Relaxed structures: Pca21 Bi2MoO6(110) on P63/mmc MoSe2(0001)

1 cell of Bi2MoO6(110) on 10 of MoSe2(0001), with [001] along [1-100]; the film is strained by +4.8% and −3.1% in the plane and +0.8% along its normal. The learned potential PET-MAD placed the film on the substrate, for up to three pairs of terminations. DFT then relaxed up to 6 Å on each side of the interface, with the rest of the substrate held and the rest of the film rigid, and the same atoms of each slab alone.

The interface (32 Bi, 56 Mo, 96 O and 80 Se atoms), relaxed in r2SCAN+rVV10:
264
Lattice="0 5.733 0 -16.5498 0 0 0 0 60.48" pbc="T T F"
Se -14.89 0.955 7.132
Se -11.58 0.955 7.132
Se -8.27 0.955 7.132
Se -4.96 0.955 7.132
Se -1.65 0.955 7.132
Se -16.545 3.822 7.132
Se -13.235 3.822 7.132
Se -9.925 3.822 7.132
Se -6.615 3.822 7.132
Se -3.305 3.822 7.132
Mo -16.547 1.91 8.787
Mo -13.237 1.91 8.787
Mo -9.927 1.91 8.787
Mo -6.617 1.91 8.787
Mo -3.307 1.91 8.787
Mo -14.892 4.777 8.787
Mo -11.582 4.777 8.787
Mo -8.272 4.777 8.787
Mo -4.962 4.777 8.787
Mo -1.652 4.777 8.787
Se -14.892 0.954 10.436
Se -11.582 0.954 10.436
Se -8.273 0.954 10.436
Se -4.963 0.954 10.436
Se -1.653 0.954 10.436
Se -16.547 3.821 10.436
Se -13.237 3.821 10.436
Se -9.928 3.821 10.436
Se -6.617 3.821 10.436
Se -3.308 3.821 10.436
Se -13.24 1.911 13.721
Se -9.93 1.911 13.721
Se -6.62 1.911 13.721
Se -3.31 1.911 13.721
Se 0 1.911 13.721
Se -14.895 4.777 13.721
Se -11.585 4.777 13.721
Se -8.275 4.777 13.721
Se -4.965 4.777 13.721
Se -1.655 4.777 13.721
Mo -14.895 0.956 15.38
Mo -11.585 0.956 15.38
Mo -8.275 0.956 15.38
Mo -4.965 0.956 15.38
Mo -1.655 0.956 15.38
Mo -13.24 3.822 15.38
Mo -9.93 3.822 15.38
Mo -6.62 3.822 15.38
Mo -3.31 3.822 15.38
Mo 0 3.822 15.38
Se -13.24 1.911 17.039
Se -9.93 1.911 17.039
Se -6.62 1.911 17.039
Se -3.31 1.911 17.039
Se 0 1.911 17.039
Se -14.895 4.777 17.039
Se -11.585 4.777 17.039
Se -8.275 4.777 17.039
Se -4.965 4.777 17.039
Se -1.655 4.777 17.039
Se -14.895 0.956 20.284
Se -11.585 0.956 20.284
Se -8.275 0.956 20.284
Se -4.965 0.956 20.284
Se -1.655 0.956 20.284
Se -13.24 3.822 20.284
Se -9.93 3.822 20.284
Se -6.62 3.822 20.284
Se -3.31 3.822 20.284
Se 0 3.822 20.284
Mo -13.24 1.911 21.943
Mo -9.93 1.911 21.943
Mo -6.62 1.911 21.943
Mo -3.31 1.911 21.943
Mo 0 1.911 21.943
Mo -14.895 4.777 21.943
Mo -11.585 4.777 21.943
Mo -8.275 4.777 21.943
Mo -4.965 4.777 21.943
Mo -1.655 4.777 21.943
Se -14.895 0.956 23.602
Se -11.585 0.956 23.602
Se -8.275 0.956 23.602
Se -4.965 0.956 23.602
Se -1.655 0.956 23.602
Se -13.24 3.822 23.602
Se -9.93 3.822 23.602
Se -6.62 3.822 23.602
Se -3.31 3.822 23.602
Se 0 3.822 23.602
Se -6.646 1.907 26.847
Se -3.338 1.913 26.816
Se -0.001 1.909 26.81
Se -14.888 4.774 26.831
Se -4.997 4.78 26.83
Se -1.666 4.779 26.812
Se -13.244 1.908 26.854
Se -9.951 1.912 26.874
Se -11.595 4.777 26.871
Se -8.302 4.776 26.868
Mo -14.916 0.95 28.489
Mo -11.608 0.954 28.527
Mo -8.287 0.96 28.519
Mo -4.982 0.954 28.493
Mo -1.665 0.971 28.458
Mo -13.259 3.816 28.512
Mo -9.951 3.82 28.533
Mo -6.63 3.813 28.503
Mo -3.332 3.827 28.467
Mo -0.001 3.816 28.464
Se -3.31 1.924 30.115
Se -0.024 1.916 30.136
Se -4.973 4.772 30.146
Se -1.656 4.788 30.085
Se -13.288 1.903 30.16
Se -9.944 1.899 30.182
Se -6.62 1.907 30.169
Se -14.925 4.774 30.154
Se -11.62 4.774 30.184
Se -8.271 4.777 30.166
O -3.255 0.071 32.556
O -4.706 2.453 32.907
O -11.984 2.554 32.887
Bi -9.622 3.808 33.195
Bi -1.679 3.868 33.252
O -13.694 0.384 33.375
O -10.645 0.212 33.606
Mo -4.003 1.115 33.756
O -8.073 2.351 33.787
O -0.146 5.179 33.849
Mo -12.198 1.128 33.865
O -0.07 2.547 33.946
O -8.064 5.074 33.931
Bi -14.967 3.923 34.528
O -5.317 0.4 34.733
O -2.713 1.945 34.751
Bi -6.507 3.744 34.77
O -2.913 4.716 34.928
Bi -8.736 0.958 35.294
O -10.091 3.267 35.257
O -12.411 4.814 35.336
Bi -0.454 1.103 35.529
O -12.302 1.858 35.522
O -15.258 2.307 36.296
O -15.363 5.096 36.292
O -7.2 2.188 36.361
O -4.629 3.023 36.447
O -1.246 3.253 36.425
Mo -11.481 3.816 36.407
Mo -2.975 3.751 36.464
O -7.176 5.034 36.5
Bi -5.636 0.947 37.258
Bi -13.758 1.093 37.432
O -10.626 5.013 37.38
O -12.81 3.286 37.532
O -3.098 5.041 37.641
O -10.437 2.183 37.904
Bi -16.094 3.941 38.025
O -0.662 0.381 38.12
O -2.81 2.201 38.134
Bi -7.862 3.918 38.27
O -8.651 0.338 38.779
O -6.252 2.177 38.996
O -14.588 5.13 39.027
Mo -10.371 0.901 39.107
Mo -2.109 0.899 39.106
O -14.556 2.255 39.126
O -6.206 5.048 39.09
O -12.141 0.434 39.279
O -3.658 0.348 39.943
Bi -12.988 3.903 39.863
Bi -4.629 3.862 40.07
O -1.489 4.62 40.093
O -10.3 4.596 40.253
O -1.351 1.75 40.459
Bi -7.036 1.016 40.66
O -10.16 1.716 40.667
O -7.993 3.194 40.824
Bi -15.221 1.058 40.874
O -16.075 3.284 41.482
O -5.462 2.187 41.638
Mo -9.553 3.761 41.63
Mo -1.289 3.768 41.635
O -13.667 5.109 41.603
O -13.623 2.253 41.712
O -5.415 5.048 41.73
O -3.019 3.201 41.909
Bi -3.853 0.989 42.485
O -11.062 3.3 42.58
O -8.957 5.097 42.605
Bi -12.046 1.051 42.703
O -1.262 5.072 42.816
O -8.767 2.236 43.187
Bi -14.458 3.931 43.261
O -15.475 0.407 43.357
O -1.063 2.214 43.352
Bi -6.112 3.878 43.464
O -6.951 0.338 44.004
O -4.553 2.177 44.221
Mo -8.672 0.901 44.332
Mo -0.409 0.899 44.331
O -4.507 5.048 44.315
O -12.889 5.13 44.252
O -12.857 2.255 44.351
O -10.441 0.434 44.504
Bi -11.289 3.903 45.088
O -1.959 0.348 45.168
Bi -2.929 3.862 45.295
O -16.34 4.62 45.318
O -8.601 4.596 45.478
O -16.201 1.75 45.684
Bi -5.337 1.016 45.885
O -8.461 1.716 45.892
O -6.294 3.194 46.049
Bi -13.522 1.058 46.098
O -14.375 3.284 46.707
O -11.968 5.109 46.828
O -3.763 2.187 46.863
O -11.924 2.253 46.937
Mo -16.14 3.768 46.859
Mo -7.854 3.761 46.855
O -3.716 5.048 46.955
O -1.32 3.201 47.134
Bi -2.154 0.989 47.71
O -9.363 3.3 47.805
O -7.258 5.097 47.83
Bi -10.402 1.072 47.926
O -16.092 5.023 48.094
O -13.719 0.407 48.409
O -6.965 2.23 48.407
Bi -12.744 3.951 48.523
O -15.919 2.114 48.563
Bi -4.35 3.825 48.698
O -5.297 0.247 49.377
O -8.761 0.425 49.526
Mo -15.053 0.923 49.531
Mo -7.008 0.859 49.503
O -2.824 2.183 49.458
O -11.144 2.239 49.646
O -2.776 5.04 49.582
O -11.268 5.192 49.653
Bi -9.512 4.02 50.402
O -14.279 4.705 50.406
O -14.123 1.909 50.609
O -16.459 0.4 50.706
Bi -1.229 3.817 50.658
O -7.127 4.655 50.829
O -7.038 1.687 51.13
Bi -3.481 0.899 51.189
Bi -11.511 1.096 51.423
O -4.638 3.238 51.354
O -1.905 2.189 52.03
O -9.787 5.509 51.977
O -9.843 2.428 52.145
Mo -14.313 3.969 52.064
Mo -6.043 4.026 52.127
O -1.919 5.205 52.158
O -15.866 3.045 52.351
O -12.788 3.241 52.482
Bi -0.346 0.913 52.733
Bi -8.311 1.191 52.83
O -5.467 5.468 52.896
O -14.486 5.379 53.064
O -6.98 3.137 53.342

The strained slab of Pca21 Bi2MoO6(110) alone (32 Bi, 16 Mo and 96 O atoms), relaxed in r2SCAN+rVV10:
144
Lattice="0 5.733 0 -16.5498 0 0 0 0 34.56" pbc="T T F"
O -2.982 0.251 6.923
O -12.037 2.518 7.195
O -4.481 2.597 7.362
Bi -1.677 4.063 7.418
Bi -9.649 3.788 7.5
O -13.791 0.408 7.795
O -10.725 0.147 7.881
Mo -3.941 1.141 8.128
O -8.097 2.339 8.091
O -0.144 5.292 8.106
Mo -12.243 1.107 8.19
O -8.098 5.063 8.206
O -0.222 2.654 8.304
Bi -15.025 3.967 8.823
O -5.365 0.363 8.863
Bi -6.528 3.754 9.072
O -2.951 4.518 9.145
O -2.869 1.741 9.451
O -10.099 3.292 9.539
Bi -8.75 0.94 9.597
O -12.44 4.795 9.658
Bi -0.479 1.151 9.855
O -12.254 1.841 9.851
O -15.263 2.32 10.605
O -15.382 5.094 10.6
O -7.222 2.166 10.65
Mo -11.492 3.803 10.713
O -1.252 3.24 10.789
Mo -2.996 3.699 10.773
O -7.212 5.054 10.771
O -4.717 3.098 10.863
Bi -5.631 0.994 11.561
Bi -13.773 1.082 11.729
O -10.633 5.001 11.686
O -12.812 3.265 11.842
O -3.057 5.072 11.86
O -10.435 2.184 12.199
Bi -16.099 3.926 12.325
O -0.665 0.401 12.424
O -2.847 2.209 12.447
Bi -7.876 3.943 12.555
O -8.66 0.338 13.073
O -6.262 2.178 13.29
O -14.597 5.13 13.321
Mo -10.38 0.902 13.401
Mo -2.118 0.899 13.4
O -14.565 2.255 13.419
O -6.216 5.048 13.384
O -12.15 0.434 13.573
O -3.667 0.349 14.237
Bi -12.997 3.904 14.157
Bi -4.638 3.862 14.364
O -1.499 4.621 14.387
O -10.309 4.596 14.547
O -1.36 1.75 14.753
Bi -7.045 1.016 14.954
O -10.169 1.716 14.961
O -8.003 3.194 15.118
Bi -15.23 1.058 15.167
O -16.084 3.284 15.776
O -5.471 2.187 15.932
Mo -9.562 3.761 15.924
Mo -1.298 3.769 15.928
O -13.676 5.109 15.897
O -13.633 2.253 16.006
O -5.424 5.048 16.024
O -3.029 3.201 16.203
Bi -3.863 0.99 16.779
O -11.071 3.3 16.874
O -8.967 5.097 16.899
Bi -12.055 1.051 16.997
O -1.272 5.072 17.11
O -8.776 2.236 17.481
O -1.072 2.214 17.646
Bi -14.467 3.932 17.555
O -15.485 0.407 17.651
Bi -6.121 3.878 17.758
O -6.961 0.338 18.298
O -4.563 2.178 18.515
O -12.898 5.13 18.546
Mo -8.681 0.902 18.626
Mo -0.419 0.899 18.625
O -12.866 2.255 18.644
O -4.516 5.048 18.609
O -10.451 0.434 18.798
Bi -11.298 3.904 19.382
O -1.968 0.349 19.462
Bi -2.939 3.862 19.589
O -16.349 4.621 19.611
O -8.61 4.596 19.772
O -16.211 1.75 19.978
Bi -5.346 1.016 20.179
O -8.47 1.716 20.186
O -6.303 3.194 20.343
Bi -13.531 1.058 20.392
O -14.385 3.284 21.001
Mo -7.863 3.761 21.148
O -11.977 5.109 21.122
O -3.772 2.187 21.157
O -11.933 2.253 21.231
Mo -16.149 3.769 21.153
O -3.725 5.048 21.248
O -1.329 3.201 21.428
Bi -2.164 0.99 22.004
O -9.372 3.3 22.099
O -7.268 5.097 22.124
Bi -10.411 1.073 22.22
O -16.101 5.023 22.388
O -13.728 0.407 22.703
O -6.974 2.23 22.701
Bi -12.753 3.952 22.817
O -15.928 2.114 22.857
Bi -4.36 3.826 22.991
O -5.307 0.247 23.671
O -8.77 0.425 23.82
Mo -15.062 0.923 23.824
Mo -7.017 0.859 23.797
O -2.833 2.183 23.752
O -11.154 2.24 23.94
O -2.785 5.041 23.876
O -11.278 5.192 23.947
Bi -9.521 4.021 24.696
O -14.288 4.705 24.7
O -14.133 1.91 24.903
O -16.469 0.401 25
Bi -1.238 3.818 24.952
O -7.136 4.655 25.123
O -7.047 1.687 25.423
Bi -3.49 0.899 25.483
O -4.647 3.238 25.647
Bi -11.52 1.097 25.717
O -1.914 2.189 26.324
O -9.796 5.509 26.27
O -9.852 2.428 26.439
Mo -14.323 3.969 26.358
Mo -6.053 4.026 26.421
O -1.929 5.205 26.452
O -15.875 3.046 26.645
O -12.797 3.242 26.776
Bi -0.355 0.913 27.027
Bi -8.32 1.192 27.124
O -5.476 5.468 27.19
O -14.495 5.379 27.358
O -6.989 3.137 27.636

The interface (32 Bi, 56 Mo, 96 O and 80 Se atoms), relaxed in r2SCAN+rVV10:
264
Lattice="0 5.733 0 -16.5498 0 0 0 0 60.48" pbc="T T F"
Se -14.89 0.955 7.102
Se -11.58 0.955 7.102
Se -8.27 0.955 7.102
Se -4.96 0.955 7.102
Se -1.65 0.955 7.102
Se -16.545 3.822 7.102
Se -13.235 3.822 7.102
Se -9.925 3.822 7.102
Se -6.615 3.822 7.102
Se -3.305 3.822 7.102
Mo -16.547 1.91 8.756
Mo -13.237 1.91 8.756
Mo -9.927 1.91 8.756
Mo -6.617 1.91 8.756
Mo -3.307 1.91 8.756
Mo -14.892 4.777 8.756
Mo -11.582 4.777 8.756
Mo -8.272 4.777 8.756
Mo -4.962 4.777 8.756
Mo -1.652 4.777 8.756
Se -14.892 0.954 10.405
Se -11.582 0.954 10.405
Se -8.273 0.954 10.405
Se -4.963 0.954 10.405
Se -1.653 0.954 10.405
Se -16.547 3.821 10.405
Se -13.237 3.821 10.405
Se -9.928 3.821 10.405
Se -6.617 3.821 10.405
Se -3.308 3.821 10.405
Se -13.24 1.911 13.69
Se -9.93 1.911 13.69
Se -6.62 1.911 13.69
Se -3.31 1.911 13.69
Se 0 1.911 13.69
Se -14.895 4.777 13.69
Se -11.585 4.777 13.69
Se -8.275 4.777 13.69
Se -4.965 4.777 13.69
Se -1.655 4.777 13.69
Mo -14.895 0.956 15.349
Mo -11.585 0.956 15.349
Mo -8.275 0.956 15.349
Mo -4.965 0.956 15.349
Mo -1.655 0.956 15.349
Mo -13.24 3.822 15.349
Mo -9.93 3.822 15.349
Mo -6.62 3.822 15.349
Mo -3.31 3.822 15.349
Mo 0 3.822 15.349
Se -13.24 1.911 17.009
Se -9.93 1.911 17.009
Se -6.62 1.911 17.009
Se -3.31 1.911 17.009
Se 0 1.911 17.009
Se -14.895 4.777 17.009
Se -11.585 4.777 17.009
Se -8.275 4.777 17.009
Se -4.965 4.777 17.009
Se -1.655 4.777 17.009
Se -14.895 0.956 20.253
Se -11.585 0.956 20.253
Se -8.275 0.956 20.253
Se -4.965 0.956 20.253
Se -1.655 0.956 20.253
Se -13.24 3.822 20.253
Se -9.93 3.822 20.253
Se -6.62 3.822 20.253
Se -3.31 3.822 20.253
Se 0 3.822 20.253
Mo -13.24 1.911 21.912
Mo -9.93 1.911 21.912
Mo -6.62 1.911 21.912
Mo -3.31 1.911 21.912
Mo 0 1.911 21.912
Mo -14.895 4.777 21.912
Mo -11.585 4.777 21.912
Mo -8.275 4.777 21.912
Mo -4.965 4.777 21.912
Mo -1.655 4.777 21.912
Se -14.895 0.956 23.572
Se -11.585 0.956 23.572
Se -8.275 0.956 23.572
Se -4.965 0.956 23.572
Se -1.655 0.956 23.572
Se -13.24 3.822 23.572
Se -9.93 3.822 23.572
Se -6.62 3.822 23.572
Se -3.31 3.822 23.572
Se 0 3.822 23.572
Se -13.237 1.91 26.804
Se -9.939 1.917 26.844
Se -6.644 1.916 26.845
Se -3.341 1.919 26.809
Se -0.013 1.916 26.792
Se -14.9 4.78 26.786
Se -11.591 4.779 26.825
Se -8.295 4.787 26.847
Se -4.989 4.782 26.824
Se -1.683 4.785 26.796
Mo -14.898 0.954 28.443
Mo -1.676 0.966 28.45
Mo -0.01 3.84 28.439
Mo -11.605 0.955 28.485
Mo -8.296 0.961 28.508
Mo -4.973 0.953 28.483
Mo -13.264 3.819 28.461
Mo -9.953 3.828 28.5
Mo -6.631 3.836 28.494
Mo -3.327 3.826 28.473
Se -13.269 1.912 30.13
Se -6.615 1.919 30.141
Se -3.316 1.914 30.13
Se 0 1.924 30.071
Se -14.918 4.785 30.115
Se -11.638 4.773 30.13
Se -4.966 4.78 30.149
Se -1.654 4.795 30.096
Se -9.966 1.917 30.157
Se -8.29 4.774 30.158
O -1.551 2.996 32.598
O -10.338 5.435 32.748
O -3.03 5.382 32.849
Bi -7.951 1.031 33.158
Bi -16.537 1.096 33.308
O -11.979 3.22 33.324
O -8.978 3.167 33.643
Mo -2.328 4.079 33.746
Mo -10.547 4.076 33.816
O -6.414 5.308 33.767
O -6.41 2.293 33.908
O -14.971 2.379 33.856
O -14.934 5.464 33.977
Bi -13.274 1.091 34.557
O -3.643 3.368 34.718
O -1.051 4.939 34.738
Bi -4.853 0.981 34.767
O -1.166 1.958 35.056
O -8.488 0.423 35.169
Bi -7.091 3.919 35.278
O -10.812 4.919 35.402
O -10.638 2.143 35.524
Bi -15.337 4.015 35.555
O -13.681 2.244 36.321
O -13.586 5.177 36.322
O -3.014 0.275 36.386
Mo -9.787 0.936 36.439
O -5.555 5.169 36.355
O -16.084 0.378 36.455
Mo -1.287 0.845 36.488
O -5.507 2.285 36.484
Bi -3.959 3.952 37.234
Bi -12.06 3.975 37.41
O -11.139 0.421 37.547
O -8.885 4.755 37.507
O -8.809 1.885 37.576
O -1.26 4.729 37.695
O -1.338 1.928 37.866
Bi -14.394 1.062 38.043
O -15.508 3.214 38.191
Bi -6.154 1.165 38.272
O -6.967 3.37 38.868
O -12.904 2.273 39.024
Mo -0.446 3.846 39.016
Mo -8.732 3.854 39.021
O -4.56 5.194 38.99
O -4.516 2.339 39.099
O -12.857 5.134 39.116
O -10.462 3.287 39.295
Bi -11.296 1.075 39.872
O -1.955 3.386 39.967
O -16.4 5.183 39.992
Bi -2.938 1.137 40.089
O -8.705 5.158 40.203
O -16.21 2.322 40.573
Bi -5.351 4.017 40.647
O -6.368 0.492 40.744
O -8.505 2.3 40.739
Bi -13.554 3.963 40.85
O -14.394 0.424 41.39
O -11.996 2.263 41.608
O -3.782 5.216 41.638
Mo -16.115 0.987 41.718
Mo -7.852 0.985 41.717
O -3.749 2.341 41.737
O -11.95 5.133 41.702
O -1.334 0.519 41.891
Bi -2.181 3.989 42.474
O -9.402 0.434 42.554
Bi -10.372 3.948 42.681
O -7.233 4.706 42.704
O -16.044 4.682 42.865
O -7.094 1.836 43.071
Bi -12.779 1.101 43.272
O -15.904 1.801 43.279
O -13.737 3.28 43.435
Bi -4.415 1.143 43.485
O -5.268 3.37 44.093
O -11.205 2.273 44.249
Mo -15.297 3.846 44.241
Mo -7.032 3.854 44.246
O -2.861 5.194 44.215
O -2.817 2.339 44.324
O -11.158 5.134 44.341
O -8.763 3.287 44.52
Bi -9.597 1.075 45.097
O -0.255 3.386 45.192
O -14.701 5.183 45.217
Bi -1.239 1.137 45.314
O -7.006 5.158 45.428
O -14.51 2.322 45.798
Bi -3.652 4.017 45.872
O -4.669 0.492 45.969
O -6.806 2.3 45.964
Bi -11.855 3.963 46.075
O -12.695 0.424 46.615
O -10.297 2.263 46.833
Mo -14.415 0.987 46.943
Mo -6.153 0.985 46.942
O -10.251 5.133 46.927
O -2.082 5.216 46.863
O -2.05 2.341 46.962
O -16.185 0.519 47.116
Bi -0.482 3.989 47.699
O -7.702 0.434 47.779
Bi -8.673 3.948 47.906
O -5.312 4.832 48.115
O -5.294 1.889 48.219
O -14.325 4.737 48.329
O -11.986 3.3 48.393
Bi -11.055 1.108 48.521
O -14.224 1.864 48.473
Bi -2.631 1.079 48.747
O -7.059 3.236 49.476
Mo -5.311 3.734 49.489
Mo -13.348 3.804 49.48
O -1.116 5.151 49.477
O -9.533 2.312 49.586
O -1.055 2.311 49.612
O -3.582 3.2 49.565
O -9.436 5.107 49.613
Bi -7.813 1.142 50.398
O -12.529 5.025 50.39
O -12.336 2.093 50.558
Bi -16.021 1.089 50.682
O -14.676 3.325 50.765
O -5.479 4.834 50.926
O -5.521 2.135 51.209
Bi -1.751 3.877 51.214
O -2.989 0.51 51.263
Bi -9.877 3.973 51.379
O -8.198 2.63 51.956
O -0.172 5.174 52.046
Mo -12.561 1.211 52.131
O -8.198 5.274 52.098
Mo -4.289 1.264 52.245
O -0.176 2.469 52.184
O -14.157 0.325 52.299
O -11.121 0.314 52.508
Bi -6.621 4.003 52.652
Bi -15.166 3.912 52.753
O -3.55 2.555 53.117
O -12.7 2.521 53.255
O -5.114 0.215 53.382

The strained slab of Pca21 Bi2MoO6(110) alone (32 Bi, 16 Mo and 96 O atoms), relaxed in r2SCAN+rVV10:
144
Lattice="0 5.733 0 -16.5498 0 0 0 0 34.56" pbc="T T F"
O -1.504 3.042 6.874
O -10.43 5.386 7.019
O -3.031 5.409 7.148
Bi -7.975 1.044 7.476
Bi -16.543 1.141 7.594
O -12.063 3.203 7.74
O -9.031 3.147 7.942
Mo -2.319 4.101 8.015
Mo -10.598 4.066 8.126
O -6.441 5.321 8.075
O -6.439 2.303 8.201
O -14.974 2.409 8.159
O -14.966 5.507 8.302
Bi -13.28 1.126 8.859
O -3.616 3.357 8.999
O -1.052 4.954 9.035
Bi -4.864 0.993 9.062
O -1.142 1.936 9.329
O -8.501 0.453 9.461
Bi -7.109 3.933 9.583
O -10.799 4.937 9.708
O -10.649 2.158 9.863
Bi -15.355 4.037 9.853
O -13.689 2.248 10.636
O -13.602 5.181 10.648
O -5.567 5.17 10.648
O -3.029 0.279 10.669
O -16.099 0.37 10.793
Mo -1.298 0.839 10.781
Mo -9.802 0.938 10.755
O -5.521 2.295 10.777
Bi -3.966 3.961 11.525
Bi -12.083 3.965 11.709
O -8.89 4.759 11.806
O -11.152 0.423 11.857
O -8.816 1.876 11.897
O -1.289 4.74 12.003
O -1.369 1.946 12.138
Bi -14.4 1.047 12.347
O -15.531 3.216 12.492
Bi -6.166 1.173 12.572
O -6.981 3.375 13.169
O -12.918 2.277 13.325
Mo -8.745 3.859 13.322
Mo -0.459 3.851 13.317
O -4.573 5.199 13.29
O -4.53 2.343 13.4
O -12.871 5.138 13.417
O -10.476 3.291 13.596
Bi -11.31 1.08 14.173
O -1.968 3.391 14.267
O -16.414 5.188 14.292
Bi -2.952 1.141 14.39
O -8.719 5.162 14.503
O -16.223 2.326 14.874
Bi -5.364 4.022 14.948
O -6.382 0.497 15.044
O -8.519 2.304 15.04
Bi -13.568 3.968 15.151
O -14.408 0.428 15.691
O -12.009 2.268 15.908
O -3.795 5.221 15.939
Mo -16.128 0.992 16.019
Mo -7.866 0.99 16.018
O -3.763 2.345 16.038
O -11.963 5.138 16.003
O -1.348 0.524 16.191
Bi -2.195 3.994 16.775
O -9.415 0.439 16.855
Bi -10.386 3.952 16.982
O -7.246 4.711 17.005
O -16.057 4.687 17.165
O -7.108 1.84 17.372
Bi -12.793 1.106 17.572
O -15.917 1.806 17.579
O -13.75 3.285 17.736
Bi -4.428 1.148 17.786
O -5.282 3.375 18.394
Mo -15.31 3.851 18.542
Mo -7.046 3.859 18.547
O -2.874 5.199 18.515
O -11.219 2.277 18.55
O -2.83 2.343 18.625
O -11.172 5.138 18.642
O -8.776 3.291 18.821
Bi -9.61 1.08 19.398
O -0.269 3.391 19.492
O -14.714 5.188 19.517
Bi -1.253 1.141 19.615
O -7.02 5.162 19.728
O -14.524 2.326 20.099
Bi -3.665 4.022 20.173
O -4.682 0.497 20.269
O -6.82 2.304 20.265
Bi -11.869 3.968 20.376
O -12.709 0.428 20.916
O -10.31 2.268 21.133
Mo -14.429 0.992 21.244
Mo -6.166 0.99 21.243
O -10.264 5.138 21.228
O -2.096 5.221 21.164
O -2.064 2.345 21.263
O -16.198 0.524 21.416
Bi -0.496 3.994 22
O -7.716 0.439 22.08
Bi -8.687 3.952 22.207
O -5.326 4.837 22.416
O -5.308 1.894 22.519
O -14.338 4.742 22.629
O -11.999 3.305 22.694
Bi -11.068 1.112 22.822
O -14.238 1.869 22.774
Bi -2.645 1.084 23.048
O -7.072 3.24 23.777
Mo -5.324 3.738 23.789
Mo -13.361 3.809 23.78
O -1.129 5.156 23.778
O -9.547 2.316 23.887
O -1.069 2.316 23.913
O -3.596 3.204 23.866
O -9.449 5.111 23.914
Bi -7.827 1.147 24.698
O -12.542 5.029 24.69
O -12.35 2.098 24.858
Bi -16.034 1.094 24.982
O -14.69 3.33 25.066
O -5.493 4.839 25.227
O -5.535 2.14 25.509
Bi -1.764 3.882 25.515
O -3.002 0.515 25.564
Bi -9.891 3.977 25.68
O -8.211 2.635 26.257
O -0.185 5.179 26.347
Mo -12.574 1.216 26.431
O -8.211 5.278 26.398
Mo -4.303 1.269 26.545
O -0.19 2.474 26.484
O -14.171 0.33 26.6
O -11.134 0.318 26.809
Bi -6.634 4.007 26.952
Bi -15.18 3.917 27.054
O -3.563 2.559 27.417
O -12.713 2.526 27.556
O -5.128 0.22 27.682
